Relaxed surfaces of ZrFeGe2 (Pbam)

Miller indices refer to the conventional cell with roughly a = 9.2 Å, b = 10.2 Å, c = 8.0 Å. A slab's termination, or an adsorbate's site, needn't be the most stable one. Unless it was free, the lattice is the bulk crystal's, which may come from another functional.

A (001) slab (24 Fe, 48 Ge and 24 Zr atoms), relaxed in r2SCAN:
96
Lattice="9.3663 0 0 0 10.1706 0 0 0 31.0062" pbc="T T F"
Ge 4.482 1.27 7.423
Ge 3.525 4.577 7.442
Ge 5.841 5.594 7.442
Ge 4.884 8.901 7.423
Ge 1.503 1.818 8.717
Ge 6.322 3.203 8.725
Ge 3.044 6.967 8.725
Ge 7.864 8.352 8.717
Fe 3.847 2.622 9.415
Fe 5.52 7.549 9.415
Zr 6.326 0.45 9.534
Fe 8.6 2.463 9.502
Zr 1.628 4.576 9.523
Zr 7.739 5.594 9.523
Fe 0.766 7.708 9.502
Zr 3.04 9.721 9.534
Fe 0 0 9.591
Fe 4.683 5.085 9.62
Ge 8.136 1.022 11.523
Ge 4.317 1.21 11.47
Zr 1.578 1.845 11.522
Zr 6.258 3.24 11.525
Ge 8.995 3.883 11.482
Ge 3.454 4.059 11.504
Ge 5.913 6.111 11.504
Ge 0.372 6.288 11.482
Zr 3.109 6.931 11.525
Zr 7.788 8.326 11.522
Ge 5.05 8.96 11.47
Ge 1.23 9.148 11.523
Fe 0 0 13.475
Zr 6.287 0.477 13.485
Fe 8.619 2.501 13.484
Fe 3.935 2.594 13.477
Zr 1.606 4.606 13.481
Fe 4.683 5.085 13.483
Zr 7.76 5.565 13.481
Fe 5.432 7.577 13.477
Fe 0.747 7.669 13.484
Zr 3.08 9.693 13.485
Ge 1.605 1.853 14.252
Ge 6.287 3.229 14.256
Ge 3.079 6.941 14.256
Ge 7.761 8.318 14.252
Ge 8.208 0.99 15.501
Ge 4.306 1.235 15.499
Ge 8.989 3.85 15.507
Ge 3.525 4.096 15.505
Ge 5.842 6.075 15.505
Ge 0.377 6.32 15.507
Ge 5.061 8.936 15.499
Ge 1.158 9.181 15.501
Ge 1.604 1.856 16.749
Ge 7.762 8.315 16.749
Ge 6.288 3.233 16.753
Ge 3.078 6.938 16.753
Fe 0 0 17.522
Zr 6.289 0.48 17.524
Fe 8.618 2.491 17.529
Fe 3.936 2.584 17.522
Zr 1.603 4.608 17.52
Fe 4.683 5.085 17.531
Zr 7.763 5.563 17.52
Fe 5.43 7.586 17.522
Fe 0.748 7.679 17.529
Zr 3.077 9.691 17.524
Ge 8.137 1.026 19.501
Ge 4.311 1.202 19.524
Zr 1.574 1.846 19.48
Zr 6.261 3.24 19.484
Ge 9 3.875 19.536
Ge 3.452 4.063 19.484
Ge 5.914 6.107 19.484
Ge 0.367 6.296 19.536
Zr 3.105 6.93 19.484
Zr 7.792 8.325 19.48
Ge 5.055 8.968 19.524
Ge 1.229 9.145 19.501
Fe 0 0 21.387
Fe 4.683 5.085 21.415
Zr 6.311 0.509 21.482
Fe 3.917 2.623 21.504
Zr 1.644 4.637 21.473
Zr 7.723 5.533 21.473
Fe 5.449 7.548 21.504
Zr 3.055 9.662 21.482
Fe 8.528 2.464 21.591
Fe 0.838 7.707 21.591
Ge 1.639 1.883 22.28
Ge 6.186 3.266 22.289
Ge 3.18 6.905 22.289
Ge 7.728 8.288 22.28
Ge 8.207 0.506 23.564
Ge 9.174 3.812 23.583
Ge 0.193 6.358 23.583
Ge 1.159 9.665 23.564

A (001) slab (24 Fe, 48 Ge and 24 Zr atoms, net moment 0.4 μB), relaxed in r2SCAN with the first 36 atoms held:
96
Lattice="9.3663 0 0 0 10.1706 0 0 0 29.7604" pbc="T T F"
Fe 0 0 13.472
Zr 6.297 0.481 13.485
Fe 8.609 2.491 13.484
Fe 3.926 2.594 13.484
Zr 1.614 4.604 13.485
Fe 4.683 5.085 13.472
Zr 7.753 5.567 13.485
Fe 5.44 7.576 13.484
Fe 0.757 7.679 13.484
Zr 3.07 9.689 13.485
Ge 1.601 1.856 14.257
Ge 6.284 3.229 14.257
Ge 3.082 6.941 14.257
Ge 7.765 8.315 14.257
Ge 8.212 0.985 15.503
Ge 4.311 1.235 15.503
Ge 8.995 3.85 15.503
Ge 3.529 4.1 15.503
Ge 5.837 6.07 15.503
Ge 0.372 6.32 15.503
Ge 5.055 8.935 15.503
Ge 1.154 9.186 15.503
Ge 1.601 1.856 16.749
Ge 6.284 3.229 16.749
Ge 3.082 6.941 16.749
Ge 7.765 8.315 16.749
Fe 0 0 17.535
Zr 6.297 0.481 17.521
Fe 8.609 2.491 17.522
Fe 3.926 2.594 17.522
Zr 1.614 4.604 17.521
Fe 4.683 5.085 17.535
Zr 7.753 5.567 17.521
Fe 5.44 7.576 17.522
Fe 0.757 7.679 17.522
Zr 3.07 9.689 17.521
Ge 8.318 0.777 7.437
Ge 4.621 1.75 7.35
Ge 9.304 3.335 7.35
Ge 3.635 4.309 7.437
Ge 5.731 5.862 7.437
Ge 0.062 6.835 7.35
Ge 4.745 8.421 7.35
Ge 1.048 9.394 7.437
Ge 1.562 1.849 8.731
Ge 6.245 3.236 8.731
Ge 3.121 6.935 8.731
Ge 7.804 8.321 8.731
Zr 6.273 0.421 9.4
Zr 1.59 4.664 9.4
Zr 7.777 5.507 9.4
Zr 3.093 9.749 9.4
Fe 8.523 2.436 9.526
Fe 3.84 2.649 9.526
Fe 5.527 7.521 9.526
Fe 0.843 7.735 9.526
Fe 0 0 9.669
Fe 4.683 5.085 9.669
Ge 8.094 1.021 11.503
Ge 4.312 1.205 11.472
Zr 1.569 1.843 11.522
Zr 6.252 3.243 11.522
Ge 8.996 3.881 11.472
Ge 3.411 4.065 11.503
Ge 5.955 6.106 11.503
Ge 0.371 6.29 11.472
Zr 3.114 6.928 11.522
Zr 7.797 8.328 11.522
Ge 5.054 8.966 11.472
Ge 1.272 9.15 11.503
Ge 8.144 1.023 19.493
Ge 4.31 1.205 19.522
Zr 1.565 1.842 19.486
Zr 6.248 3.244 19.486
Ge 8.994 3.881 19.522
Ge 3.461 4.062 19.493
Ge 5.906 6.108 19.493
Ge 0.373 6.29 19.522
Zr 3.118 6.927 19.486
Zr 7.801 8.329 19.486
Ge 5.056 8.966 19.522
Ge 1.223 9.147 19.493
Zr 6.336 0.489 21.436
Zr 1.653 4.597 21.436
Zr 7.713 5.574 21.436
Zr 3.03 9.682 21.436
Fe 0 0 21.478
Fe 8.607 2.476 21.55
Fe 3.924 2.609 21.55
Fe 4.683 5.085 21.478
Fe 5.443 7.562 21.55
Fe 0.76 7.694 21.55
Ge 1.586 1.859 22.292
Ge 6.27 3.226 22.292
Ge 3.097 6.945 22.292
Ge 7.78 8.311 22.292

A (110) slab (24 Fe, 48 Ge and 24 Zr atoms), relaxed in r2SCAN:
96
Lattice="8.0031 0 0 0 13.8264 0 0 0 27.6846" pbc="T T F"
Ge 0 2.13 7.489
Ge 4.002 2.073 7.737
Ge 2.728 6.576 7.931
Ge 5.275 6.576 7.931
Ge 0 9.538 7.853
Zr 1.956 11.477 7.932
Zr 6.047 11.477 7.932
Zr 0 6.689 8.128
Ge 4.001 13.326 8.064
Fe 1.931 0.829 8.249
Fe 6.071 0.829 8.249
Ge 4.001 9.568 8.187
Zr 1.937 3.829 8.482
Zr 6.066 3.83 8.483
Ge 0 13.225 8.65
Fe 1.94 8.658 9.161
Fe 6.063 8.658 9.161
Ge 4.002 4.901 10.083
Ge 0.001 4.757 10.167
Zr 0 1.833 10.334
Ge 2.759 1.867 10.361
Ge 5.244 1.867 10.361
Fe 1.954 6.373 10.39
Fe 6.05 6.372 10.391
Fe 1.994 13.216 10.394
Fe 6.009 13.216 10.394
Ge 4.002 7.866 10.482
Zr 0 10.844 10.47
Ge 2.747 10.764 10.457
Ge 5.256 10.764 10.457
Ge 0 7.969 10.613
Fe 1.995 3.993 11.493
Fe 6.009 3.993 11.493
Ge 4.002 13.324 11.92
Ge 0 13.309 11.986
Zr 1.99 8.79 12.343
Zr 6.013 8.79 12.343
Fe 2.002 11.93 12.644
Fe 6.002 11.93 12.644
Ge 4.002 3.269 12.735
Ge 0 3.242 12.755
Zr 0 6.053 12.782
Ge 2.756 6.069 12.797
Ge 5.248 6.069 12.797
Zr 1.973 1.135 13.009
Zr 6.03 1.135 13.009
Ge 0 10.666 13.299
Ge 4.002 10.699 13.369
Ge 4.002 8.336 14.316
Ge 0 8.369 14.386
Zr 1.973 4.074 14.676
Zr 6.03 4.074 14.676
Ge 4.002 1.939 14.95
Ge 0 1.967 14.93
Zr 0 12.982 14.902
Ge 2.756 12.966 14.887
Ge 5.248 12.966 14.887
Fe 2.002 7.104 15.041
Fe 6.002 7.104 15.041
Zr 1.99 10.245 15.342
Zr 6.013 10.245 15.342
Ge 0 5.726 15.699
Ge 4.002 5.711 15.765
Fe 1.995 1.215 16.191
Fe 6.009 1.215 16.192
Ge 0 11.065 17.072
Zr 0 8.191 17.215
Ge 2.747 8.271 17.228
Ge 5.256 8.27 17.228
Ge 4.002 11.169 17.202
Ge 2.759 3.342 17.324
Ge 5.244 3.342 17.324
Fe 1.994 5.819 17.291
Fe 6.009 5.819 17.291
Fe 1.954 12.662 17.294
Fe 6.05 12.663 17.294
Zr 0 3.375 17.35
Ge 0.001 0.451 17.518
Ge 4.002 0.308 17.602
Fe 1.94 10.377 18.524
Fe 6.063 10.377 18.524
Ge 0 5.809 19.035
Zr 1.937 1.379 19.202
Zr 6.066 1.379 19.202
Fe 1.931 4.379 19.435
Fe 6.071 4.379 19.436
Ge 4.001 9.467 19.497
Ge 4.001 5.709 19.62
Zr 0 12.346 19.556
Zr 1.956 7.558 19.753
Zr 6.047 7.558 19.752
Ge 0 9.497 19.831
Ge 2.728 12.459 19.754
Ge 5.275 12.459 19.754
Ge 4.002 3.136 19.948
Ge 0 3.078 20.195

A (010) slab (12 Fe, 24 Ge and 12 Zr atoms), relaxed in r2SCAN:
48
Lattice="8.0031 0 0 0 9.3663 0 0 0 25.1706" pbc="T T F"
Fe 2.065 4.809 7.826
Zr 1.878 7.789 8.15
Zr 6.099 7.823 8.183
Ge 7.957 5.841 8.398
Ge 4.022 6.002 8.477
Ge 7.995 0.351 8.564
Ge 3.983 0.163 8.838
Ge 2.721 2.952 9.219
Ge 5.251 3.045 9.29
Zr 7.962 3.111 9.348
Fe 6.002 5.442 9.91
Fe 1.948 0.726 10.061
Fe 6.034 0.738 10.055
Fe 1.997 5.492 10.103
Ge 5.273 7.743 10.806
Zr 0.006 7.776 10.753
Ge 2.772 7.776 10.769
Ge 4.031 4.951 11.303
Ge 7.961 5.048 11.369
Ge 4.016 1.174 11.514
Ge 7.989 1.215 11.526
Zr 1.977 3.063 12.03
Zr 6.022 3.065 12.096
Fe 1.966 0.012 12.563
Fe 6.037 9.354 12.607
Zr 1.983 6.302 13.076
Zr 6.023 6.304 13.141
Ge 0.015 8.151 13.644
Ge 3.987 8.195 13.657
Ge 0.042 4.32 13.802
Ge 3.972 4.413 13.868
Ge 2.73 1.624 14.364
Ge 5.231 1.59 14.401
Zr 7.997 1.591 14.418
Fe 6.006 3.874 15.068
Fe 1.969 8.629 15.116
Fe 6.055 8.641 15.11
Fe 2.001 3.925 15.261
Zr 0.041 6.256 15.823
Ge 2.751 6.321 15.882
Ge 5.282 6.414 15.952
Ge 4.02 9.204 16.333
Ge 0.008 9.016 16.607
Ge 3.981 3.365 16.695
Ge 0.046 3.526 16.773
Zr 1.904 1.544 16.987
Zr 6.125 1.577 17.02
Fe 5.938 4.559 17.344

A (100) slab (24 Fe, 48 Ge and 24 Zr atoms, net moment 1.4 μB), relaxed in r2SCAN:
96
Lattice="8.0031 0 0 0 10.1706 0 0 0 32.2766" pbc="T T F"
Ge 5.267 3.246 7.505
Ge 2.729 3.26 7.505
Zr 6.075 0.544 7.666
Zr 1.927 0.552 7.665
Zr 0.001 3.325 7.681
Ge 0.002 6.105 7.787
Ge 4.001 8.92 8.017
Ge 4.001 6.07 8.152
Ge 0.001 8.89 8.389
Fe 1.981 7.549 8.514
Fe 6.023 7.549 8.509
Fe 1.96 5.1 9.112
Fe 6.044 5.103 9.101
Ge 4.001 1.241 9.387
Ge 8.001 1.199 9.497
Fe 1.98 2.607 9.904
Fe 6.021 2.602 9.897
Ge 4.003 4.086 10.259
Ge 8.001 4.103 10.371
Zr 8.002 6.94 10.641
Zr 1.977 9.675 10.679
Zr 6.028 9.673 10.682
Ge 2.758 6.929 10.77
Ge 5.245 6.927 10.771
Zr 0.002 1.848 12.221
Ge 2.759 1.837 12.183
Ge 5.246 1.837 12.182
Zr 1.989 4.59 12.223
Zr 6.016 4.589 12.22
Ge 0.002 9.139 12.54
Ge 4.001 9.18 12.569
Fe 1.984 7.682 13.064
Fe 6.021 7.683 13.063
Ge 0 6.297 13.422
Ge 4.003 6.333 13.472
Fe 1.974 10.161 13.767
Fe 6.032 10.16 13.766
Ge 4.002 3.84 14.146
Ge 0 3.876 14.169
Fe 1.989 2.482 14.551
Fe 6.015 2.482 14.552
Ge 4.003 0.976 14.948
Ge 0 1.005 15.004
Zr 1.974 5.567 15.429
Zr 6.03 5.565 15.428
Zr 0.001 8.313 15.373
Ge 2.758 8.317 15.397
Ge 5.246 8.316 15.398
Zr 1.974 0.481 16.848
Zr 6.03 0.48 16.849
Zr 0.001 3.228 16.903
Ge 2.758 3.231 16.879
Ge 5.246 3.231 16.879
Ge 0 6.091 17.273
Ge 4.003 6.061 17.328
Fe 1.989 7.567 17.725
Fe 6.015 7.568 17.725
Ge 4.002 8.925 18.131
Ge 0 8.961 18.107
Fe 1.974 5.076 18.509
Fe 6.032 5.074 18.51
Ge 4.003 1.247 18.805
Ge 0 1.212 18.855
Fe 1.984 2.596 19.213
Fe 6.021 2.598 19.213
Ge 0.002 4.054 19.736
Ge 4.001 4.094 19.707
Zr 0.002 6.933 20.055
Ge 2.759 6.923 20.094
Ge 5.246 6.922 20.094
Zr 1.989 9.676 20.054
Zr 6.016 9.675 20.056
Ge 2.758 1.844 21.506
Ge 5.245 1.842 21.505
Zr 8.002 1.855 21.636
Zr 1.977 4.589 21.597
Zr 6.028 4.587 21.595
Ge 8.001 9.188 21.905
Ge 4.003 9.172 22.018
Fe 1.98 7.692 22.373
Fe 6.021 7.687 22.379
Ge 8.001 6.284 22.78
Ge 4.001 6.326 22.89
Fe 1.96 0.015 23.165
Fe 6.044 0.017 23.176
Fe 1.981 2.464 23.763
Fe 6.023 2.464 23.768
Ge 0.001 3.804 23.888
Ge 4.001 0.984 24.124
Ge 4.001 3.834 24.26
Ge 0.002 1.02 24.49
Zr 1.927 5.638 24.611
Zr 6.075 5.629 24.611
Zr 0.001 8.41 24.596
Ge 2.729 8.345 24.771
Ge 5.267 8.331 24.772
